Relaxed surfaces of Cs2Hf3O8 (P21/m)

Miller indices refer to the conventional cell with roughly a = 12.5 Å, b = 4.1 Å, c = 9.7 Å, beta = 104.7°. A slab's termination, or an adsorbate's site, needn't be the most stable one. Unless it was free, the lattice is the bulk crystal's, which may come from another functional.

A (100) slab (4 Cs, 6 Hf and 16 O atoms), relaxed in r2SCAN:
26
Lattice="4.0594 0 0 0 9.6281 0 0 0 26.4585" pbc="T T F"
Cs 1.015 4.458 8.285
O 3.045 2.488 8.715
O 3.045 1.109 9.232
Cs 1.015 8.804 9.771
O 3.045 4.618 10.292
Hf 3.045 2.47 10.789
O 1.015 2.654 11.265
O 3.045 7.547 11.485
Hf 3.045 5.623 11.947
O 3.045 0.75 11.985
O 1.015 5.462 12.45
O 3.045 3.555 12.882
Hf 3.045 8.824 13.087
Hf 1.015 3.197 13.372
O 1.015 8.466 13.576
O 3.045 6.559 14.009
O 1.015 1.643 14.473
Hf 1.015 6.398 14.512
O 1.015 4.474 14.973
O 3.045 9.367 15.193
Hf 1.015 9.551 15.669
O 1.015 7.403 16.166
Cs 3.045 3.217 16.687
O 1.015 1.284 17.227
O 1.015 9.533 17.743
Cs 3.045 7.563 18.174
